Relaxed crystal structures

CuAu6In3 (R-3), relaxed in r2SCAN:
{"group": "R-3", "cell": {"a": 11.897, "c": 9.255}, "sites": [["Cu", "3a", 0, 0, 0], ["Cu", "3b", 0, 0, 0.5], ["Au", "18f", 0.0501, 0.228, 0.0871], ["Au", "18f", 0.0602, 0.2337, 0.4162], ["In", "18f", 0.0544, 0.2217, 0.7425]]}
